Relaxed structures from a DFT study of O at the coincidence interface of Ir(111) with Si-terminated 3C-SiC(111)

They can include metastable forms and reference structures, such as a clean host or a free molecule. Learned potentials proposed many of the starting structures, and made any amorphous part.

A slab (C36Ir72OSi36, net moment 8.7 μB), relaxed in r2SCAN with the first 30 atoms held:
145
Lattice="8.1561 4.7089 0 -8.1561 4.7089 0 0 0 34.1" pbc="T T F"
Si -2.704 1.57 14.015
Si -0.006 3.127 14.015
Si -2.704 4.686 14.015
Si 2.734 4.686 14.015
Si -5.423 6.279 14.015
Si 0.014 6.279 14.015
Si -2.725 7.836 14.015
Si 2.713 7.836 14.015
Si 0.015 9.395 14.015
C -1.805 3.128 14.529
C 3.633 3.128 14.529
C 0.914 7.837 14.529
C 0.914 1.558 14.646
C -4.523 4.697 14.616
C 0.914 4.697 14.616
C 6.351 4.697 14.616
C -1.805 6.267 14.646
C 3.633 6.267 14.646
Ir -0.451 0.755 16.574
Ir -4.536 3.142 16.574
Ir -1.805 3.128 16.617
Ir 0.901 3.142 16.574
Ir 3.633 3.128 16.617
Ir -5.864 5.487 16.574
Ir -3.17 5.464 16.574
Ir -0.426 5.486 16.574
Ir 2.267 5.464 16.574
Ir 5.011 5.486 16.574
Ir 0.914 7.837 16.617
Ir -1.818 7.851 16.574
Si 0.008 3.128 6.496
Si -2.711 4.698 6.496
Si 2.726 4.698 6.496
Si -5.43 6.267 6.496
Si 0.007 6.267 6.496
Si 5.445 6.267 6.496
Si -2.71 7.837 6.496
Si 2.727 7.837 6.496
Si 0.007 9.407 6.496
C 0.914 1.558 7.087
C -1.805 3.128 7.083
C 3.633 3.128 7.083
C -4.523 4.697 7.087
C 0.914 4.698 7.087
C 6.351 4.698 7.087
C -1.805 6.267 7.087
C 3.633 6.267 7.087
C 0.914 7.837 7.083
Si 0.914 1.558 8.994
Si -1.805 3.128 8.99
Si 3.633 3.128 8.99
Si -4.523 4.698 8.994
Si 0.914 4.698 8.994
Si 6.351 4.698 8.994
Si -1.805 6.267 8.994
Si 3.633 6.267 8.994
Si 0.914 7.837 8.99
C -0.9 1.561 9.598
C -3.614 3.128 9.598
C 1.823 3.128 9.598
C -6.337 4.695 9.598
C -0.9 4.695 9.598
C 4.538 4.695 9.598
C -3.619 6.269 9.598
C 1.819 6.269 9.598
C -0.896 7.837 9.598
Si -0.9 1.56 11.5
Si -3.615 3.128 11.5
Si 1.822 3.128 11.5
Si -6.337 4.696 11.5
Si -0.899 4.696 11.5
Si 4.538 4.696 11.5
Si -3.618 6.269 11.5
Si 1.819 6.269 11.5
Si -0.897 7.837 11.5
C 0.018 3.127 12.104
C -8.152 4.707 12.104
C -2.715 4.707 12.104
C 2.722 4.707 12.105
C -5.436 6.259 12.104
C 0.001 6.259 12.105
C 5.439 6.259 12.104
C -2.701 7.835 12.104
C 2.736 7.836 12.104
Ir -4.526 4.696 18.723
Ir 0.911 4.696 18.726
Ir 6.349 4.696 18.727
Ir -3.174 2.333 18.793
Ir -0.434 2.338 18.789
Ir 2.264 2.334 18.792
Ir -7.249 4.709 18.793
Ir -1.81 4.709 18.793
Ir 3.626 4.71 18.789
Ir -3.153 7.048 18.794
Ir -0.456 7.042 18.788
Ir 2.284 7.047 18.794
Ir -1.805 1.558 20.984
Ir 0.915 1.557 21.018
Ir -5.88 3.914 20.983
Ir -3.166 3.914 20.984
Ir -0.443 3.912 20.983
Ir 2.273 3.914 20.984
Ir 4.993 3.914 20.983
Ir -4.524 6.265 20.984
Ir -1.807 6.266 21.017
Ir 0.913 6.267 20.984
Ir 3.632 6.269 21.018
Ir -0.446 8.622 20.984
Ir -0.45 0.772 23.222
Ir -4.521 3.122 23.222
Ir -1.805 3.128 23.23
Ir 0.917 3.131 23.221
Ir 3.633 3.128 23.23
Ir -5.888 5.484 23.221
Ir -3.161 5.486 23.221
Ir -0.443 5.479 23.222
Ir 2.268 5.482 23.222
Ir 4.995 5.48 23.221
Ir -1.803 7.84 23.222
Ir 0.914 7.837 23.229
Ir -0.447 2.345 25.419
Ir 2.279 2.335 25.44
Ir -3.168 2.352 25.44
Ir -7.232 4.698 25.442
Ir -4.524 4.697 25.382
Ir -1.815 4.698 25.442
Ir 0.914 4.697 25.426
Ir 3.633 4.695 25.419
Ir 6.351 4.698 25.426
Ir -3.168 7.043 25.442
Ir -0.441 7.054 25.416
Ir 2.279 7.061 25.442
Ir -1.815 1.553 27.601
Ir 0.88 1.578 27.595
Ir -0.444 3.923 27.601
Ir 2.265 3.908 27.601
Ir 5.002 3.908 27.602
Ir 3.633 6.228 27.595
Ir -1.771 6.287 27.595
Ir 0.921 6.263 27.601
Ir -0.445 8.631 27.601
Ir -5.919 3.892 27.667
Ir -3.125 3.889 27.67
Ir -4.525 6.313 27.67
O -4.518 4.701 28.905

A slab (C36Ir72Si36, net moment 6.7 μB), relaxed in r2SCAN with the first 30 atoms held:
144
Lattice="8.1561 4.7089 0 -8.1561 4.7089 0 0 0 34.1" pbc="T T F"
Si -2.704 1.57 14.015
Si -0.006 3.127 14.015
Si -2.704 4.686 14.015
Si 2.734 4.686 14.015
Si -5.423 6.279 14.015
Si 0.014 6.279 14.015
Si -2.725 7.836 14.015
Si 2.713 7.836 14.015
Si 0.015 9.395 14.015
C -1.805 3.128 14.529
C 3.633 3.128 14.529
C 0.914 7.837 14.529
C 0.914 1.558 14.646
C -4.523 4.697 14.616
C 0.914 4.697 14.616
C 6.351 4.697 14.616
C -1.805 6.267 14.646
C 3.633 6.267 14.646
Ir -0.451 0.755 16.574
Ir -4.536 3.142 16.574
Ir -1.805 3.128 16.617
Ir 0.901 3.142 16.574
Ir 3.633 3.128 16.617
Ir -5.864 5.487 16.574
Ir -3.17 5.464 16.574
Ir -0.426 5.486 16.574
Ir 2.267 5.464 16.574
Ir 5.011 5.486 16.574
Ir 0.914 7.837 16.617
Ir -1.818 7.851 16.574
Si 0.009 3.128 6.498
Si -2.714 4.698 6.498
Si 2.727 4.7 6.498
Si -5.429 6.264 6.498
Si 0.009 6.268 6.497
Si 5.442 6.267 6.498
Si -2.711 7.837 6.497
Si 2.727 7.836 6.499
Si 0.009 9.405 6.498
C 0.914 1.558 7.086
C -1.805 3.128 7.081
C 3.632 3.128 7.082
C -4.524 4.697 7.089
C 0.914 4.698 7.085
C 6.351 4.697 7.086
C -1.805 6.267 7.086
C 3.632 6.268 7.09
C 0.915 7.837 7.085
Si 0.914 1.558 8.992
Si -1.805 3.128 8.987
Si 3.632 3.128 8.989
Si -4.524 4.697 8.996
Si 0.914 4.697 8.992
Si 6.351 4.697 8.994
Si -1.805 6.267 8.994
Si 3.632 6.267 8.996
Si 0.914 7.837 8.992
C -0.9 1.56 9.598
C -3.614 3.128 9.599
C 1.823 3.128 9.598
C -6.337 4.695 9.6
C -0.9 4.695 9.598
C 4.538 4.695 9.598
C -3.619 6.269 9.598
C 1.818 6.269 9.6
C -0.896 7.837 9.598
Si -0.9 1.56 11.499
Si -3.615 3.128 11.5
Si 1.822 3.128 11.499
Si -6.337 4.696 11.5
Si -0.899 4.696 11.499
Si 4.538 4.696 11.5
Si -3.619 6.269 11.5
Si 1.819 6.269 11.5
Si -0.897 7.837 11.5
C 0.018 3.127 12.104
C -8.153 4.707 12.105
C -2.715 4.707 12.105
C 2.722 4.707 12.105
C -5.436 6.259 12.105
C 0.001 6.259 12.105
C 5.439 6.259 12.105
C -2.701 7.836 12.105
C 2.737 7.836 12.105
Ir -4.527 4.696 18.726
Ir 0.911 4.696 18.726
Ir 6.348 4.696 18.726
Ir -3.174 2.333 18.791
Ir -0.435 2.338 18.792
Ir 2.263 2.333 18.791
Ir -7.249 4.71 18.792
Ir -1.811 4.71 18.791
Ir 3.626 4.71 18.792
Ir -3.153 7.047 18.792
Ir -0.456 7.042 18.791
Ir 2.284 7.047 18.792
Ir -1.805 1.558 20.984
Ir 0.913 1.558 21.019
Ir -5.881 3.914 20.984
Ir -3.165 3.914 20.985
Ir -0.443 3.914 20.983
Ir 2.272 3.914 20.985
Ir 4.994 3.914 20.984
Ir -4.524 6.267 20.984
Ir -1.805 6.267 21.019
Ir 0.913 6.266 20.984
Ir 3.632 6.267 21.019
Ir -0.447 8.623 20.985
Ir -0.448 0.775 23.223
Ir -4.522 3.128 23.223
Ir -1.805 3.128 23.226
Ir 0.916 3.128 23.223
Ir 3.632 3.128 23.226
Ir -5.883 5.481 23.223
Ir -3.166 5.484 23.223
Ir -0.446 5.481 23.223
Ir 2.271 5.484 23.223
Ir 4.991 5.481 23.223
Ir -1.803 7.837 23.223
Ir 0.914 7.837 23.227
Ir -3.164 2.344 25.433
Ir -0.446 2.344 25.433
Ir 2.274 2.344 25.433
Ir -7.242 4.698 25.433
Ir -4.524 4.698 25.428
Ir -1.805 4.698 25.433
Ir 0.914 4.698 25.427
Ir 3.632 4.698 25.433
Ir 6.351 4.698 25.427
Ir -3.164 7.053 25.433
Ir -0.445 7.053 25.433
Ir 2.273 7.053 25.433
Ir -1.806 1.559 27.602
Ir 0.914 1.56 27.603
Ir -5.881 3.914 27.602
Ir -3.164 3.915 27.602
Ir -0.444 3.914 27.602
Ir 2.273 3.915 27.602
Ir 4.993 3.914 27.602
Ir -4.524 6.268 27.602
Ir -1.805 6.269 27.603
Ir 0.913 6.267 27.602
Ir 3.633 6.268 27.603
Ir -0.446 8.624 27.602

A slab (C36Ir72OSi36, net moment 6.7 μB), relaxed in r2SCAN with the first 30 atoms held:
145
Lattice="8.1561 4.7089 0 -8.1561 4.7089 0 0 0 34.1" pbc="T T F"
Si -2.704 1.57 14.015
Si -0.006 3.127 14.015
Si -2.704 4.686 14.015
Si 2.734 4.686 14.015
Si -5.423 6.279 14.015
Si 0.014 6.279 14.015
Si -2.725 7.836 14.015
Si 2.713 7.836 14.015
Si 0.015 9.395 14.015
C -1.805 3.128 14.529
C 3.633 3.128 14.529
C 0.914 7.837 14.529
C 0.914 1.558 14.646
C -4.523 4.697 14.616
C 0.914 4.697 14.616
C 6.351 4.697 14.616
C -1.805 6.267 14.646
C 3.633 6.267 14.646
Ir -0.451 0.755 16.574
Ir -4.536 3.142 16.574
Ir -1.805 3.128 16.617
Ir 0.901 3.142 16.574
Ir 3.633 3.128 16.617
Ir -5.864 5.487 16.574
Ir -3.17 5.464 16.574
Ir -0.426 5.486 16.574
Ir 2.267 5.464 16.574
Ir 5.011 5.486 16.574
Ir 0.914 7.837 16.617
Ir -1.818 7.851 16.574
O 1.509 2.591 5.313
Si -2.701 4.716 6.414
Si -2.688 1.553 6.462
Si 2.498 1.731 6.498
Si 0.27 3.017 6.498
Si -5.445 3.145 6.462
Si 2.75 4.74 6.482
Si 0.005 6.242 6.5
Si -2.731 7.823 6.5
Si -0.004 9.388 6.59
C -1.699 3.122 6.927
C -4.582 4.787 6.93
C 3.609 3.148 7.082
C 0.942 4.687 7.086
C 6.327 4.681 7.096
C -1.809 6.26 7.078
C 3.658 6.312 7.069
C 0.911 7.808 7.092
C 0.858 1.462 7.332
Si -1.766 3.129 8.921
Si -4.542 4.732 8.925
Si 3.624 3.135 8.99
Si 0.925 4.694 8.994
Si 6.339 4.695 9.005
Si -1.807 6.264 8.982
Si 3.64 6.282 8.97
Si 0.918 7.825 9.001
Si 0.893 1.523 9.133
C -3.599 3.157 9.523
C -0.931 1.56 9.634
C 1.821 3.124 9.629
C -6.323 4.668 9.634
C -0.892 4.694 9.58
C 4.527 4.703 9.596
C -3.624 6.275 9.58
C 1.83 6.264 9.596
C -0.898 7.833 9.597
Si -0.919 1.563 11.518
Si -3.608 3.141 11.468
Si 1.824 3.132 11.517
Si -6.324 4.681 11.518
Si -0.899 4.693 11.49
Si 4.533 4.699 11.499
Si -3.621 6.268 11.489
Si 1.824 6.266 11.499
Si -0.898 7.836 11.499
C 0.015 3.127 12.109
C -8.153 4.707 12.105
C -2.713 4.71 12.095
C 2.723 4.709 12.112
C -5.434 6.256 12.109
C 0.003 6.257 12.099
C 5.426 6.266 12.103
C -2.704 7.837 12.099
C 2.749 7.828 12.104
Ir -4.525 4.693 18.726
Ir 0.912 4.693 18.726
Ir 6.35 4.693 18.726
Ir -3.172 2.33 18.791
Ir -0.432 2.335 18.792
Ir 2.265 2.33 18.792
Ir -7.247 4.707 18.792
Ir -1.809 4.707 18.792
Ir 3.628 4.707 18.792
Ir -3.151 7.044 18.792
Ir -0.454 7.039 18.792
Ir 2.286 7.044 18.792
Ir -1.802 1.551 20.985
Ir 0.917 1.552 21.019
Ir -5.877 3.908 20.984
Ir -3.162 3.908 20.985
Ir -0.44 3.908 20.984
Ir 2.276 3.908 20.985
Ir 4.998 3.908 20.984
Ir -4.52 6.26 20.985
Ir -1.802 6.261 21.019
Ir 0.917 6.26 20.985
Ir 3.636 6.261 21.019
Ir -0.443 8.617 20.985
Ir -0.443 0.766 23.224
Ir -4.517 3.12 23.224
Ir -1.8 3.12 23.227
Ir 0.921 3.12 23.224
Ir 3.637 3.12 23.227
Ir -5.878 5.472 23.224
Ir -3.161 5.475 23.224
Ir -0.441 5.472 23.224
Ir 2.276 5.475 23.224
Ir 4.997 5.472 23.224
Ir -1.798 7.829 23.224
Ir 0.919 7.829 23.227
Ir -3.158 2.333 25.433
Ir -0.44 2.333 25.434
Ir 2.28 2.333 25.433
Ir -7.236 4.688 25.434
Ir -4.518 4.688 25.428
Ir -1.799 4.688 25.434
Ir 0.92 4.688 25.428
Ir 3.638 4.688 25.434
Ir 6.357 4.688 25.428
Ir -3.158 7.043 25.434
Ir -0.439 7.042 25.433
Ir 2.279 7.043 25.434
Ir -1.799 1.547 27.604
Ir 0.921 1.548 27.604
Ir -5.875 3.902 27.603
Ir -3.158 3.903 27.603
Ir -0.437 3.902 27.603
Ir 2.28 3.903 27.603
Ir 5 3.902 27.603
Ir -4.518 6.256 27.604
Ir -1.798 6.257 27.604
Ir 0.92 6.256 27.604
Ir 3.639 6.257 27.604
Ir -0.439 8.612 27.603
